Relaxed structures from a DFT study of these cases:
- TiCl4 adsorbed on amorphous HfO2 with 6.7 OH per nm²
- the reaction TiCl4 → TiCl3* + Cl* on amorphous HfO2 with 6.7 OH per nm²
- the reaction O-H* + TiCl4 → O-TiCl3* + HCl on amorphous HfO2 with 6.7 OH per nm²

They can include metastable forms and reference structures, such as a clean host or a free molecule. Learned potentials proposed many of the starting structures, and made any amorphous part.

A slab (Cl4H14Hf28O63Ti), relaxed in r2SCAN+rVV10 with the first 49 atoms held:
110
Lattice="11.0452 0 0 -0.3012 10.8186 0 0 0 30" pbc="T T F"
H 3.936 6.808 6
O 4.146 7.474 6.655
H 0.503 1.544 7.021
H 2.618 3.776 7.006
O 1.034 0.885 7.479
O 1.971 3.436 7.627
H 6.892 8.544 7.691
O 1.544 9.102 7.87
O 9.528 8.735 8.066
Hf 3.057 7.979 8.209
H 4.377 10.627 8.22
O 2.018 6.307 8.3
O 4.565 9.685 8.312
O 6.901 8.256 8.61
Hf -0.088 9.996 8.558
O 10.165 4.413 8.75
Hf 2.333 1.742 8.914
O 4.261 1.958 8.916
Hf 1.026 4.792 8.981
H 6.879 6.044 8.958
O 9.872 0.572 9.287
O 6.962 5.309 9.578
O 7.57 2.533 9.751
Hf 8.725 8.243 9.782
O 1.72 0.124 9.932
Hf 5.617 9.168 10.042
O 1.548 3.061 10.13
Hf 8.717 4.309 10.109
O 3.958 7.954 10.117
Hf 5.618 2.347 10.356
O 9.403 6.454 10.39
O 10.53 9.066 10.431
O 5.564 0.263 10.567
Hf 8.797 1.012 10.78
O 7.66 9.826 10.836
O 0.983 5.385 10.872
O 5.046 4.194 10.951
O 6.887 7.56 10.973
O 9.74 2.813 11.216
Hf 6.206 5.764 11.69
O 1.466 8.172 11.661
Hf 0.732 10.249 11.7
Hf -0.152 6.857 11.828
Hf 0.517 3.438 11.92
O 7.726 4.499 11.956
O 4.279 2.08 12.061
O 6.846 1.814 12.203
Hf 3.387 7.977 12.179
O 5.192 9.052 12.168
O 9.958 0.151 12.237
O 0.977 1.469 12.317
O 4.185 6.112 12.336
O 2.82 10.169 12.545
O 10.289 5.035 12.584
Hf 5.141 0.299 12.658
Hf 7.384 8.717 12.743
Hf 4.017 4.007 12.765
O 9.408 8.091 12.782
O 2.09 3.807 13.162
O 6.76 6.878 13.471
O 6.668 10.443 13.543
Hf 7.447 3.1 13.647
O 5.74 4.197 13.682
O 0.472 9.886 13.704
Hf 10.764 1.06 13.949
O 0.396 6.853 13.89
O 10.942 3.147 14.208
O 8.827 1.705 14.253
O 3.061 8.12 14.254
O 4.375 0.3 14.538
Hf 10.217 5.132 14.564
Hf 10.181 8.583 14.729
Hf 2.248 10.124 14.745
O 8.252 4.714 14.802
O 7.952 8.728 14.836
H 5.778 4.988 14.933
O 3.212 5.167 14.922
O 1.533 1.224 15.045
Hf 7.938 0.113 15.224
Hf 1.838 3.283 15.165
O 6.602 1.786 15.293
Hf 1.921 6.803 15.329
O 9.662 10.494 15.262
O 3.864 2.84 15.417
Hf 7.46 6.715 15.364
O 9.48 6.819 15.611
H 5.344 9.559 15.665
O 0.756 5.04 15.774
O 5.828 5.488 15.832
O 0.993 8.582 15.833
Hf 4.922 1.299 16.286
O 5.837 10.113 16.286
Hf 4.13 4.67 16.679
O 3.039 10.64 16.656
O 2.929 6.394 17.129
O 6.783 7.711 17.091
O 2.326 3.636 17.251
O 5.194 3.073 17.491
H 2.709 10.364 17.516
H 1.66 4.206 17.652
Cl 8.217 10.64 17.75
H 3.17 7.09 17.768
Ti 6.378 9.089 18.062
H 5.473 2.913 18.397
O 5.008 5.494 18.599
H 5.954 5.355 18.728
Cl 5.527 0.584 18.759
H 4.844 6.44 18.822
Cl 4.235 8.416 18.844
Cl 7.323 8.535 20.017

A slab (Cl4H14Hf28O63Ti), relaxed in r2SCAN+rVV10 with the first 49 atoms held:
110
Lattice="11.0452 0 0 -0.3012 10.8186 0 0 0 30" pbc="T T F"
H 3.936 6.808 6
O 4.146 7.474 6.655
H 0.503 1.544 7.021
H 2.618 3.776 7.006
O 1.034 0.885 7.479
O 1.971 3.436 7.627
H 6.892 8.544 7.691
O 1.544 9.102 7.87
O 9.528 8.735 8.066
Hf 3.057 7.979 8.209
H 4.377 10.627 8.22
O 2.018 6.307 8.3
O 4.565 9.685 8.312
O 6.901 8.256 8.61
Hf -0.088 9.996 8.558
O 10.165 4.413 8.75
Hf 2.333 1.742 8.914
O 4.261 1.958 8.916
Hf 1.026 4.792 8.981
H 6.879 6.044 8.958
O 9.872 0.572 9.287
O 6.962 5.309 9.578
O 7.57 2.533 9.751
Hf 8.725 8.243 9.782
O 1.72 0.124 9.932
Hf 5.617 9.168 10.042
O 1.548 3.061 10.13
Hf 8.717 4.309 10.109
O 3.958 7.954 10.117
Hf 5.618 2.347 10.356
O 9.403 6.454 10.39
O 10.53 9.066 10.431
O 5.564 0.263 10.567
Hf 8.797 1.012 10.78
O 7.66 9.826 10.836
O 0.983 5.385 10.872
O 5.046 4.194 10.951
O 6.887 7.56 10.973
O 9.74 2.813 11.216
Hf 6.206 5.764 11.69
O 1.466 8.172 11.661
Hf 0.732 10.249 11.7
Hf -0.152 6.857 11.828
Hf 0.517 3.438 11.92
O 7.726 4.499 11.956
O 4.279 2.08 12.061
O 6.846 1.814 12.203
Hf 3.387 7.977 12.179
O 5.192 9.052 12.168
O 9.953 0.172 12.263
O 0.98 1.477 12.335
O 4.178 6.119 12.328
Hf 5.168 0.306 12.644
O 10.291 5.038 12.583
O 2.798 10.182 12.557
Hf 4.016 4.002 12.754
O 9.399 8.116 12.797
Hf 7.381 8.681 12.767
O 2.081 3.872 13.16
O 6.781 6.848 13.49
O 6.692 10.447 13.516
Hf 7.48 3.123 13.603
O 5.77 4.243 13.574
O 0.449 9.915 13.727
O 0.403 6.869 13.893
Hf 10.78 1.064 13.983
O -0.084 3.151 14.21
O 8.849 1.724 14.284
O 3.032 8.124 14.25
O 4.432 0.182 14.536
Hf 10.226 5.153 14.565
O 8.278 4.703 14.782
H 5.776 4.849 14.837
Hf 10.154 8.611 14.752
Hf 2.252 10.105 14.758
O 7.902 8.743 14.901
O 6.518 1.87 15.03
O 3.198 5.225 14.978
O 1.563 1.236 15.063
Hf 7.905 0.143 15.173
Hf 1.842 3.327 15.155
O 3.883 2.898 15.278
Hf 7.438 6.639 15.419
Hf 1.913 6.821 15.362
O 9.612 10.521 15.382
O 9.477 6.844 15.539
O 0.75 5.047 15.801
O 5.855 5.281 15.771
O 0.988 8.629 15.846
Hf 4.914 1.384 16.096
H 5.6 8.419 16.546
Hf 4.169 4.729 16.723
O 3.139 10.704 16.689
O 6.595 0.094 16.81
O 6.132 7.654 16.799
O 2.96 6.475 17.144
O 2.39 3.6 17.229
H 2.687 10.565 17.526
O 5.116 2.928 17.568
H 6.428 10.348 17.592
H 1.714 4.125 17.676
H 3.179 7.057 17.889
Cl 8.024 5.868 17.952
H 5.931 3.061 18.063
O 5.062 5.631 18.457
Ti 6.242 7.281 18.776
Cl 4.355 8.588 19.034
Cl 7.66 9.072 19.032
H 5.132 5.102 19.26
Cl 6.471 6.536 20.88

A slab (Cl4H14Hf28O63Ti), relaxed in r2SCAN+rVV10 with the first 49 atoms held:
110
Lattice="11.0452 0 0 -0.3012 10.8186 0 0 0 30" pbc="T T F"
H 3.936 6.808 6
O 4.146 7.474 6.655
H 0.503 1.544 7.021
H 2.618 3.776 7.006
O 1.034 0.885 7.479
O 1.971 3.436 7.627
H 6.892 8.544 7.691
O 1.544 9.102 7.87
O 9.528 8.735 8.066
Hf 3.057 7.979 8.209
H 4.377 10.627 8.22
O 2.018 6.307 8.3
O 4.565 9.685 8.312
O 6.901 8.256 8.61
Hf -0.088 9.996 8.558
O 10.165 4.413 8.75
Hf 2.333 1.742 8.914
O 4.261 1.958 8.916
Hf 1.026 4.792 8.981
H 6.879 6.044 8.958
O 9.872 0.572 9.287
O 6.962 5.309 9.578
O 7.57 2.533 9.751
Hf 8.725 8.243 9.782
O 1.72 0.124 9.932
Hf 5.617 9.168 10.042
O 1.548 3.061 10.13
Hf 8.717 4.309 10.109
O 3.958 7.954 10.117
Hf 5.618 2.347 10.356
O 9.403 6.454 10.39
O 10.53 9.066 10.431
O 5.564 0.263 10.567
Hf 8.797 1.012 10.78
O 7.66 9.826 10.836
O 0.983 5.385 10.872
O 5.046 4.194 10.951
O 6.887 7.56 10.973
O 9.74 2.813 11.216
Hf 6.206 5.764 11.69
O 1.466 8.172 11.661
Hf 0.732 10.249 11.7
Hf -0.152 6.857 11.828
Hf 0.517 3.438 11.92
O 7.726 4.499 11.956
O 4.279 2.08 12.061
O 6.846 1.814 12.203
Hf 3.387 7.977 12.179
O 5.192 9.052 12.168
O 9.948 0.172 12.267
O 0.979 1.479 12.339
O 4.174 6.118 12.326
Hf 5.164 0.304 12.646
O 10.291 5.042 12.581
O 2.795 10.184 12.551
Hf 4.024 3.999 12.77
O 9.403 8.105 12.801
Hf 7.377 8.68 12.768
O 2.08 3.901 13.166
O 6.772 6.855 13.469
O 6.686 10.44 13.529
Hf 7.479 3.124 13.59
O 5.785 4.27 13.573
O 0.444 9.911 13.733
O 0.392 6.87 13.914
Hf 10.769 1.059 13.985
O 10.95 3.151 14.195
O 2.98 8.126 14.237
O 8.841 1.725 14.303
O 4.418 0.175 14.533
Hf 10.237 5.156 14.562
O 8.282 4.725 14.78
Hf 10.144 8.606 14.756
Hf 2.25 10.089 14.765
H 5.814 4.82 14.873
O 7.94 8.732 14.898
O 6.491 1.889 14.983
O 3.227 5.288 14.991
O 1.547 1.239 15.067
Hf 1.834 3.305 15.138
Hf 7.894 0.149 15.183
O 3.882 2.928 15.198
Hf 7.439 6.622 15.4
Hf 1.901 6.827 15.39
O 9.608 10.524 15.389
O 9.485 6.829 15.602
O 0.755 5.027 15.798
O 5.911 5.222 15.819
O 0.981 8.635 15.871
Hf 4.897 1.404 16.064
Cl 5.43 8.038 16.451
Hf 4.152 4.747 16.71
O 3.123 10.744 16.694
O 6.618 0.264 16.84
O 2.407 3.556 17.199
O 2.824 6.382 17.244
H 6.333 10.4 17.532
H 2.655 10.64 17.527
O 5.066 2.936 17.555
O 7.596 6.565 17.569
H 1.744 4.085 17.659
H 8.488 6.745 17.888
H 5.915 3.052 17.993
H 3.069 6.979 17.967
O 5.114 5.637 18.413
Ti 6.176 7.329 18.735
Cl 7.521 9.18 18.999
H 5.203 5.095 19.206
Cl 4.275 8.404 19.448
Cl 6.871 6.356 20.632

A slab (Cl4H14Hf28O63Ti), relaxed in r2SCAN+rVV10 with the first 49 atoms held:
110
Lattice="11.0452 0 0 -0.3012 10.8186 0 0 0 30" pbc="T T F"
H 3.936 6.808 6
O 4.146 7.474 6.655
H 0.503 1.544 7.021
H 2.618 3.776 7.006
O 1.034 0.885 7.479
O 1.971 3.436 7.627
H 6.892 8.544 7.691
O 1.544 9.102 7.87
O 9.528 8.735 8.066
Hf 3.057 7.979 8.209
H 4.377 10.627 8.22
O 2.018 6.307 8.3
O 4.565 9.685 8.312
O 6.901 8.256 8.61
Hf -0.088 9.996 8.558
O 10.165 4.413 8.75
Hf 2.333 1.742 8.914
O 4.261 1.958 8.916
Hf 1.026 4.792 8.981
H 6.879 6.044 8.958
O 9.872 0.572 9.287
O 6.962 5.309 9.578
O 7.57 2.533 9.751
Hf 8.725 8.243 9.782
O 1.72 0.124 9.932
Hf 5.617 9.168 10.042
O 1.548 3.061 10.13
Hf 8.717 4.309 10.109
O 3.958 7.954 10.117
Hf 5.618 2.347 10.356
O 9.403 6.454 10.39
O 10.53 9.066 10.431
O 5.564 0.263 10.567
Hf 8.797 1.012 10.78
O 7.66 9.826 10.836
O 0.983 5.385 10.872
O 5.046 4.194 10.951
O 6.887 7.56 10.973
O 9.74 2.813 11.216
Hf 6.206 5.764 11.69
O 1.466 8.172 11.661
Hf 0.732 10.249 11.7
Hf -0.152 6.857 11.828
Hf 0.517 3.438 11.92
O 7.726 4.499 11.956
O 4.279 2.08 12.061
O 6.846 1.814 12.203
Hf 3.387 7.977 12.179
O 5.192 9.052 12.168
O 9.949 0.171 12.265
O 0.977 1.477 12.335
O 4.176 6.117 12.331
Hf 5.173 0.308 12.645
O 10.292 5.038 12.584
O 2.794 10.177 12.552
Hf 4.017 4.002 12.753
O 9.402 8.111 12.792
Hf 7.383 8.684 12.765
O 2.083 3.869 13.161
O 6.776 6.851 13.493
O 6.693 10.447 13.517
Hf 7.472 3.119 13.611
O 5.764 4.249 13.592
O 0.446 9.912 13.726
O 0.407 6.87 13.894
Hf 10.777 1.064 13.984
O -0.087 3.153 14.216
O 3.029 8.116 14.248
O 8.846 1.723 14.291
O 4.421 0.171 14.529
Hf 10.222 5.154 14.565
Hf 10.15 8.612 14.75
O 8.274 4.699 14.786
Hf 2.247 10.099 14.755
H 5.765 4.858 14.869
O 7.916 8.748 14.881
O 6.506 1.859 15.013
O 3.184 5.205 14.995
O 1.564 1.234 15.061
Hf 7.909 0.135 15.178
Hf 1.832 3.327 15.157
O 3.88 2.901 15.303
Hf 7.439 6.637 15.416
Hf 1.913 6.823 15.367
O 9.618 10.524 15.381
O 9.475 6.845 15.538
O 0.742 5.059 15.807
O 5.838 5.295 15.805
O 0.988 8.623 15.852
Hf 4.913 1.358 16.093
H 5.617 8.341 16.598
Hf 4.154 4.676 16.724
O 3.133 10.681 16.686
O 6.575 0.098 16.796
O 6.262 7.669 16.845
O 3.04 6.501 17.127
O 2.342 3.604 17.234
H 2.661 10.57 17.516
O 5.066 2.868 17.557
H 6.36 10.329 17.562
H 1.668 4.142 17.665
H 3.217 7.036 17.911
Cl 8.082 5.803 17.955
H 5.62 2.99 18.332
Cl 8.174 9.168 18.644
Ti 6.627 7.471 18.85
Cl 5.006 5.464 19.036
Cl 4.761 8.82 19.096
O 7.058 7.189 20.547
H 7.738 7.415 21.185

A slab (Cl4H14Hf28O63Ti), relaxed in r2SCAN+rVV10 with the first 49 atoms held:
110
Lattice="11.0452 0 0 -0.3012 10.8186 0 0 0 30" pbc="T T F"
H 3.936 6.808 6
O 4.146 7.474 6.655
H 0.503 1.544 7.021
H 2.618 3.776 7.006
O 1.034 0.885 7.479
O 1.971 3.436 7.627
H 6.892 8.544 7.691
O 1.544 9.102 7.87
O 9.528 8.735 8.066
Hf 3.057 7.979 8.209
H 4.377 10.627 8.22
O 2.018 6.307 8.3
O 4.565 9.685 8.312
O 6.901 8.256 8.61
Hf -0.088 9.996 8.558
O 10.165 4.413 8.75
Hf 2.333 1.742 8.914
O 4.261 1.958 8.916
Hf 1.026 4.792 8.981
H 6.879 6.044 8.958
O 9.872 0.572 9.287
O 6.962 5.309 9.578
O 7.57 2.533 9.751
Hf 8.725 8.243 9.782
O 1.72 0.124 9.932
Hf 5.617 9.168 10.042
O 1.548 3.061 10.13
Hf 8.717 4.309 10.109
O 3.958 7.954 10.117
Hf 5.618 2.347 10.356
O 9.403 6.454 10.39
O 10.53 9.066 10.431
O 5.564 0.263 10.567
Hf 8.797 1.012 10.78
O 7.66 9.826 10.836
O 0.983 5.385 10.872
O 5.046 4.194 10.951
O 6.887 7.56 10.973
O 9.74 2.813 11.216
Hf 6.206 5.764 11.69
O 1.466 8.172 11.661
Hf 0.732 10.249 11.7
Hf -0.152 6.857 11.828
Hf 0.517 3.438 11.92
O 7.726 4.499 11.956
O 4.279 2.08 12.061
O 6.846 1.814 12.203
Hf 3.387 7.977 12.179
O 5.192 9.052 12.168
O 9.952 0.161 12.256
O 0.977 1.467 12.336
O 4.182 6.124 12.329
Hf 5.175 0.313 12.636
O 10.313 5.042 12.628
O 2.796 10.179 12.56
Hf 4.047 4.014 12.798
O 9.394 8.11 12.818
Hf 7.376 8.673 12.757
O 2.099 3.841 13.167
O 6.744 6.862 13.433
O 6.707 10.431 13.519
Hf 7.432 3.152 13.596
O 5.763 4.258 13.672
O 0.452 9.905 13.726
O 0.428 6.88 13.891
Hf 10.759 1.051 13.973
O -0.072 3.122 14.179
O 8.837 1.733 14.263
O 3.07 8.125 14.253
O 4.433 0.175 14.528
Hf 10.253 5.094 14.63
O 8.231 4.787 14.695
Hf 2.258 10.095 14.746
Hf 10.177 8.593 14.754
O 3.299 5.291 14.891
O 6.523 1.833 15.015
O 7.876 8.674 14.951
O 1.547 1.206 15.082
Hf 1.836 3.268 15.129
H 5.036 6.497 15.066
Hf 7.898 0.166 15.164
O 3.882 2.905 15.215
Hf 7.535 6.599 15.331
Hf 1.92 6.828 15.348
O 9.591 10.498 15.358
O 9.57 6.824 15.565
O 0.883 5.04 15.704
O 1.02 8.637 15.84
O 5.523 6.266 15.878
Hf 4.912 1.381 16.066
Hf 4.206 4.715 16.578
O 3.133 10.734 16.711
O 6.548 0.065 16.795
Cl 9.631 3.637 17.121
O 2.48 3.641 17.192
O 2.966 6.417 17.159
O 5.303 3.043 17.327
O 7.678 6.092 17.351
H 6.135 10.132 17.384
H 2.543 10.75 17.47
H 1.776 4.119 17.654
H 6.058 3.108 17.948
H 2.601 6.549 18.04
O 5.012 5.408 18.575
Ti 8.677 5.399 18.553
H 5.371 6.305 18.59
Cl 10.79 6.299 18.632
H 5.687 4.865 19.041
Cl 7.41 3.598 19.472
Cl 7.947 6.672 20.295

A slab (Cl4H14Hf28O63Ti), relaxed in r2SCAN+rVV10 with the first 49 atoms held:
110
Lattice="11.0452 0 0 -0.3012 10.8186 0 0 0 30" pbc="T T F"
H 3.936 6.808 6
O 4.146 7.474 6.655
H 0.503 1.544 7.021
H 2.618 3.776 7.006
O 1.034 0.885 7.479
O 1.971 3.436 7.627
H 6.892 8.544 7.691
O 1.544 9.102 7.87
O 9.528 8.735 8.066
Hf 3.057 7.979 8.209
H 4.377 10.627 8.22
O 2.018 6.307 8.3
O 4.565 9.685 8.312
O 6.901 8.256 8.61
Hf -0.088 9.996 8.558
O 10.165 4.413 8.75
Hf 2.333 1.742 8.914
O 4.261 1.958 8.916
Hf 1.026 4.792 8.981
H 6.879 6.044 8.958
O 9.872 0.572 9.287
O 6.962 5.309 9.578
O 7.57 2.533 9.751
Hf 8.725 8.243 9.782
O 1.72 0.124 9.932
Hf 5.617 9.168 10.042
O 1.548 3.061 10.13
Hf 8.717 4.309 10.109
O 3.958 7.954 10.117
Hf 5.618 2.347 10.356
O 9.403 6.454 10.39
O 10.53 9.066 10.431
O 5.564 0.263 10.567
Hf 8.797 1.012 10.78
O 7.66 9.826 10.836
O 0.983 5.385 10.872
O 5.046 4.194 10.951
O 6.887 7.56 10.973
O 9.74 2.813 11.216
Hf 6.206 5.764 11.69
O 1.466 8.172 11.661
Hf 0.732 10.249 11.7
Hf -0.152 6.857 11.828
Hf 0.517 3.438 11.92
O 7.726 4.499 11.956
O 4.279 2.08 12.061
O 6.846 1.814 12.203
Hf 3.387 7.977 12.179
O 5.192 9.052 12.168
O 9.944 0.165 12.247
O 0.996 1.475 12.326
O 4.153 6.131 12.384
O 2.787 10.19 12.534
Hf 5.186 0.309 12.638
O 10.284 5.084 12.625
Hf 4.024 3.927 12.777
O 9.441 8.088 12.824
Hf 7.393 8.713 12.772
O 2.074 4.028 13.184
O 5.792 4.374 13.542
O 6.762 6.916 13.489
O 6.672 10.467 13.549
Hf 7.441 3.16 13.601
O 0.416 9.909 13.707
Hf 10.717 1.054 13.949
O -0.057 3.151 14.054
O 0.475 6.805 14.125
O 8.82 1.761 14.234
O 3.016 8.209 14.276
O 4.367 0.343 14.476
Hf 10.2 5.141 14.606
Hf 2.243 10.199 14.698
O 3.884 3.073 14.819
O 8.279 4.753 14.756
Hf 10.134 8.631 14.784
H 5.75 4.928 14.889
O 7.931 8.78 14.859
O 1.523 1.204 15.039
O 6.483 1.966 15.03
Hf 1.81 3.225 15.1
Hf 7.845 0.241 15.207
Hf 7.4 6.745 15.418
O 9.57 10.557 15.358
O 9.447 6.848 15.59
Hf 1.993 7.143 15.608
O 2.408 5.136 15.687
O 5.777 5.416 15.793
O 0.958 8.846 15.902
Hf 4.755 1.577 16.04
O 0.063 4.139 16.27
O 3.131 10.752 16.644
O 6.346 0.103 16.668
Hf 4.109 4.811 16.834
O 3.719 6.969 16.756
H 4.537 7.5 16.759
O 6.474 7.801 16.897
O 2.915 2.865 17.013
H 5.861 10.042 17.033
O 5.426 3.128 17.309
H 6.375 3.312 17.312
H 2.541 10.718 17.403
Cl 9.123 2.341 17.617
H 6.419 7.428 17.783
H 2.461 2.735 17.858
Ti 10.408 4.286 17.879
Cl 0.591 6.437 17.93
Cl 8.455 5.459 18.212
O 4.08 5.161 18.74
Cl 0.693 3.415 19.442
H 4.391 4.546 19.407

A slab (H14Hf28O63), relaxed in r2SCAN+rVV10 with the first 49 atoms held:
105
Lattice="11.0452 0 0 -0.3012 10.8186 0 0 0 30" pbc="T T F"
H 3.936 6.808 6
O 4.146 7.474 6.655
H 0.503 1.544 7.021
H 2.618 3.776 7.006
O 1.034 0.885 7.479
O 1.971 3.436 7.627
H 6.892 8.544 7.691
O 1.544 9.102 7.87
O 9.528 8.735 8.066
Hf 3.057 7.979 8.209
H 4.377 10.627 8.22
O 2.018 6.307 8.3
O 4.565 9.685 8.312
O 6.901 8.256 8.61
Hf -0.088 9.996 8.558
O 10.165 4.413 8.75
Hf 2.333 1.742 8.914
O 4.261 1.958 8.916
Hf 1.026 4.792 8.981
H 6.879 6.044 8.958
O 9.872 0.572 9.287
O 6.962 5.309 9.578
O 7.57 2.533 9.751
Hf 8.725 8.243 9.782
O 1.72 0.124 9.932
Hf 5.617 9.168 10.042
O 1.548 3.061 10.13
Hf 8.717 4.309 10.109
O 3.958 7.954 10.117
Hf 5.618 2.347 10.356
O 9.403 6.454 10.39
O 10.53 9.066 10.431
O 5.564 0.263 10.567
Hf 8.797 1.012 10.78
O 7.66 9.826 10.836
O 0.983 5.385 10.872
O 5.046 4.194 10.951
O 6.887 7.56 10.973
O 9.74 2.813 11.216
Hf 6.206 5.764 11.69
O 1.466 8.172 11.661
Hf 0.732 10.249 11.7
Hf -0.152 6.857 11.828
Hf 0.517 3.438 11.92
O 7.726 4.499 11.956
O 4.279 2.08 12.061
O 6.846 1.814 12.203
Hf 3.387 7.977 12.179
O 5.192 9.052 12.168
O 9.957 0.164 12.262
O 0.98 1.477 12.338
O 4.173 6.113 12.328
O 2.797 10.178 12.55
Hf 5.154 0.3 12.634
O 10.298 5.038 12.595
Hf 7.384 8.697 12.744
Hf 4.026 4.005 12.766
O 9.406 8.091 12.79
O 2.089 3.87 13.16
O 6.733 6.885 13.467
O 6.69 10.459 13.487
Hf 7.481 3.125 13.61
O 5.773 4.242 13.608
O 0.451 9.904 13.728
O 0.391 6.871 13.918
Hf 10.79 1.063 13.99
O -0.071 3.154 14.23
O 3.019 8.109 14.241
O 8.86 1.724 14.261
O 4.433 0.15 14.532
Hf 10.225 5.152 14.58
O 8.282 4.697 14.805
Hf 10.157 8.594 14.752
O 7.942 8.764 14.834
Hf 2.249 10.084 14.76
H 5.798 4.865 14.923
O 3.202 5.199 15.014
Hf 7.913 0.128 15.14
O 1.574 1.225 15.069
O 6.564 1.864 15.092
Hf 1.863 3.327 15.162
O 3.903 2.858 15.303
Hf 7.418 6.694 15.376
Hf 1.93 6.801 15.374
O 9.63 10.519 15.393
O 9.459 6.838 15.619
O 0.747 5.048 15.82
O 5.881 5.308 15.842
O 0.994 8.619 15.859
Hf 4.931 1.324 16.087
O 3.116 10.678 16.709
O 6.249 10.701 16.711
Hf 4.189 4.673 16.802
O 6.636 7.646 16.952
H 6.155 9.773 17
O 2.352 3.588 17.247
O 2.96 6.455 17.168
H 6.043 7.144 17.532
H 2.512 10.734 17.455
O 5.047 2.805 17.612
H 1.68 4.163 17.632
H 3.168 6.921 17.981
H 5.451 2.812 18.481
O 4.921 5.539 18.482
H 5.677 5.214 18.974

A slab (H14Hf28O63), relaxed in r2SCAN+rVV10 with the first 49 atoms held:
105
Lattice="11.0452 0 0 -0.3012 10.8186 0 0 0 30" pbc="T T F"
H 3.936 6.808 6
O 4.146 7.474 6.655
H 0.503 1.544 7.021
H 2.618 3.776 7.006
O 1.034 0.885 7.479
O 1.971 3.436 7.627
H 6.892 8.544 7.691
O 1.544 9.102 7.87
O 9.528 8.735 8.066
Hf 3.057 7.979 8.209
H 4.377 10.627 8.22
O 2.018 6.307 8.3
O 4.565 9.685 8.312
O 6.901 8.256 8.61
Hf -0.088 9.996 8.558
O 10.165 4.413 8.75
Hf 2.333 1.742 8.914
O 4.261 1.958 8.916
Hf 1.026 4.792 8.981
H 6.879 6.044 8.958
O 9.872 0.572 9.287
O 6.962 5.309 9.578
O 7.57 2.533 9.751
Hf 8.725 8.243 9.782
O 1.72 0.124 9.932
Hf 5.617 9.168 10.042
O 1.548 3.061 10.13
Hf 8.717 4.309 10.109
O 3.958 7.954 10.117
Hf 5.618 2.347 10.356
O 9.403 6.454 10.39
O 10.53 9.066 10.431
O 5.564 0.263 10.567
Hf 8.797 1.012 10.78
O 7.66 9.826 10.836
O 0.983 5.385 10.872
O 5.046 4.194 10.951
O 6.887 7.56 10.973
O 9.74 2.813 11.216
Hf 6.206 5.764 11.69
O 1.466 8.172 11.661
Hf 0.732 10.249 11.7
Hf -0.152 6.857 11.828
Hf 0.517 3.438 11.92
O 7.726 4.499 11.956
O 4.279 2.08 12.061
O 6.846 1.814 12.203
Hf 3.387 7.977 12.179
O 5.192 9.052 12.168
O 9.956 0.163 12.263
O 0.979 1.477 12.338
O 4.172 6.113 12.328
O 2.797 10.177 12.55
Hf 5.153 0.3 12.634
O 10.298 5.038 12.595
Hf 7.383 8.698 12.744
Hf 4.027 4.005 12.767
O 9.406 8.09 12.791
O 2.089 3.87 13.159
O 6.733 6.886 13.466
O 6.689 10.46 13.489
Hf 7.482 3.126 13.609
O 5.775 4.244 13.606
O 0.45 9.904 13.728
O 0.391 6.871 13.918
Hf 10.789 1.063 13.99
O -0.071 3.154 14.23
O 3.019 8.109 14.242
O 8.86 1.725 14.261
O 4.431 0.151 14.532
Hf 10.227 5.154 14.58
O 8.283 4.701 14.798
Hf 10.157 8.594 14.753
O 7.942 8.764 14.834
Hf 2.248 10.083 14.759
H 5.801 4.863 14.922
O 3.202 5.199 15.011
Hf 7.913 0.129 15.142
O 1.574 1.225 15.069
O 6.565 1.868 15.097
Hf 1.864 3.327 15.161
O 3.908 2.861 15.295
Hf 7.419 6.694 15.374
Hf 1.93 6.801 15.376
O 9.629 10.519 15.394
O 9.459 6.838 15.619
O 0.748 5.049 15.82
O 5.884 5.303 15.842
O 0.994 8.619 15.86
Hf 4.93 1.323 16.086
O 3.114 10.674 16.709
O 6.243 10.696 16.708
Hf 4.189 4.667 16.797
O 6.63 7.647 16.948
H 6.147 9.766 16.991
O 2.35 3.586 17.246
O 2.965 6.452 17.169
H 6.039 7.143 17.528
H 2.508 10.731 17.452
O 5.025 2.79 17.62
H 1.678 4.163 17.629
H 3.176 6.919 17.981
H 5.262 2.777 18.548
O 4.925 5.515 18.485
H 5.71 5.189 18.929
